Relaxed structures from a DFT study of a free-standing (110) film of 4 cation layers cut from rutile (P42/mnm) SnO2; 2×1 cell, with 2 HCl taken up on each face per 43 Å² cell

They can include metastable forms, forms that only their symmetry keeps from distorting, and reference structures, such as a clean host or a free molecule. Many lattices were held, and may come from another functional. Learned potentials proposed many of the starting structures, and made any amorphous part.

A film (4 Cl, 4 H, 32 O and 16 Sn atoms), relaxed in r2SCAN+rVV10:
56
Lattice="6.4011 0 0 0 6.7145 0 0 0 28.9" pbc="T T F"
Cl 0.007 0.359 6.994
Cl 3.208 6.318 6.994
H 0.008 2.524 7.529
H 3.208 4.152 7.529
O 0.008 3.316 8.114
O 3.208 3.361 8.114
Sn 0.007 0.009 9.354
Sn 3.208 6.667 9.354
O 1.646 1.302 9.454
O 4.77 1.302 9.454
Sn 1.608 3.339 9.482
Sn 4.808 3.338 9.482
O 1.569 5.374 9.454
O 4.846 5.374 9.454
O 0.007 3.317 10.755
O 3.208 3.357 10.755
O 0.007 0.004 11.427
O 3.208 6.668 11.427
Sn 1.608 6.693 12.725
Sn 4.808 6.693 12.725
O 1.614 2.033 12.783
O 4.802 2.033 12.783
Sn 0.007 3.328 12.817
Sn 3.208 3.343 12.817
O 1.601 4.638 12.783
O 4.815 4.638 12.783
O 0.007 6.698 14.038
O 3.208 6.686 14.038
O 0.007 3.33 14.862
O 3.208 3.342 14.862
O 1.614 1.281 16.116
O 4.802 1.281 16.116
O 1.601 5.391 16.118
O 4.815 5.391 16.118
Sn 0.007 6.701 16.083
Sn 3.208 6.686 16.083
Sn 1.608 3.336 16.175
Sn 4.808 3.336 16.175
O 0.007 3.311 17.473
O 3.208 3.362 17.473
O 0.007 0.003 18.145
O 3.208 6.677 18.145
O 1.646 2.019 19.447
O 4.77 2.019 19.447
O 1.569 4.662 19.445
O 4.847 4.661 19.445
Sn 1.608 6.698 19.418
Sn 4.808 6.698 19.418
Sn 0.007 3.312 19.546
Sn 3.208 3.368 19.546
O 0.007 0.005 20.786
O 3.208 6.675 20.786
H 0.007 0.797 21.371
H 3.208 5.883 21.371
Cl 0.007 2.963 21.906
Cl 3.208 3.719 21.906

A film (4 Cl, 4 H, 32 O and 16 Sn atoms), relaxed in r2SCAN+rVV10:
56
Lattice="6.4011 0 0 0 6.7145 0 0 0 28.9" pbc="T T F"
Cl 6.392 0.372 7
Cl 3.191 6.332 7
H 6.392 2.54 7.532
H 3.191 4.169 7.533
O 6.392 3.331 8.116
O 3.191 3.377 8.117
Sn 6.392 0.024 9.36
Sn 3.191 6.682 9.361
O 1.629 1.317 9.457
O 4.753 1.317 9.457
Sn 1.591 3.353 9.485
Sn 4.791 3.353 9.485
O 1.552 5.389 9.461
O 4.83 5.389 9.461
O 6.392 3.327 10.758
O 3.191 3.367 10.758
O 6.391 0.024 11.434
O 3.191 6.687 11.434
Sn 1.591 6.706 12.732
Sn 4.791 6.706 12.732
O 1.596 2.046 12.796
O 4.786 2.047 12.796
Sn 6.391 3.344 12.82
Sn 3.191 3.357 12.82
O 1.585 4.651 12.778
O 4.797 4.651 12.778
O 3.191 6.688 14.045
O 6.392 6.693 14.045
O 3.191 3.376 14.865
O 6.392 3.37 14.865
Sn 3.191 0 16.091
Sn 6.392 0.001 16.091
O 1.591 1.298 16.088
O 4.791 1.298 16.088
Sn 1.591 3.351 16.177
Sn 4.791 3.351 16.177
O 1.59 5.408 16.156
O 4.792 5.408 16.156
O 3.191 3.301 17.474
O 6.392 3.3 17.474
O 3.192 0.079 18.153
O 6.392 0.079 18.153
Sn 1.591 0.009 19.426
Sn 4.792 0.009 19.426
O 1.591 4.687 19.35
O 4.792 4.687 19.35
Sn 3.192 3.373 19.544
Sn 6.392 3.372 19.544
O 1.591 2.045 19.554
O 4.792 2.045 19.554
O 3.192 6.669 20.792
O 6.392 6.669 20.792
H 3.192 5.871 21.368
H 6.392 5.871 21.368
Cl 3.192 3.702 21.9
Cl 6.392 3.702 21.9

A film (4 Cl, 4 H, 32 O and 16 Sn atoms), relaxed in r2SCAN+rVV10:
56
Lattice="6.4011 0 0 0 6.7145 0 0 0 28.9" pbc="T T F"
Cl 3.2 6.354 7.006
Cl 6.4 6.355 7.006
H 0 4.19 7.538
H 3.2 4.19 7.538
O 0 3.391 8.113
O 3.201 3.391 8.113
O 1.6 1.298 9.349
O 4.801 1.298 9.349
Sn 0 6.685 9.362
Sn 3.2 6.685 9.362
Sn 1.6 3.333 9.478
Sn 4.801 3.333 9.478
O 1.6 5.37 9.558
O 4.801 5.37 9.558
O 0 3.259 10.751
O 3.201 3.259 10.751
O 0 0.049 11.432
O 3.201 0.049 11.432
O 1.6 4.649 12.738
O 4.801 4.649 12.738
Sn 1.6 6.706 12.73
Sn 4.801 6.706 12.73
O 1.6 2.046 12.826
O 4.801 2.046 12.826
Sn 0 3.345 12.812
Sn 3.201 3.345 12.812
O 0 6.671 14.042
O 3.201 6.671 14.042
O 0 3.396 14.858
O 3.201 3.396 14.858
Sn 0 0.007 16.088
Sn 3.201 0.007 16.088
O 1.601 1.307 16.074
O 4.801 1.307 16.074
Sn 1.601 3.36 16.17
Sn 4.801 3.36 16.17
O 1.601 5.417 16.161
O 4.801 5.417 16.161
O 0 3.304 17.468
O 3.201 3.304 17.468
O 0.001 0.093 18.149
O 3.201 0.093 18.149
O 1.601 4.696 19.343
O 4.801 4.696 19.343
Sn 1.601 0.019 19.422
Sn 4.801 0.019 19.422
Sn 0.001 3.381 19.538
Sn 3.201 3.381 19.538
O 1.601 2.054 19.551
O 4.801 2.054 19.551
O 0.001 6.676 20.787
O 3.201 6.676 20.787
H 0.001 5.877 21.362
H 3.201 5.877 21.362
Cl 0.001 3.712 21.894
Cl 3.202 3.712 21.894
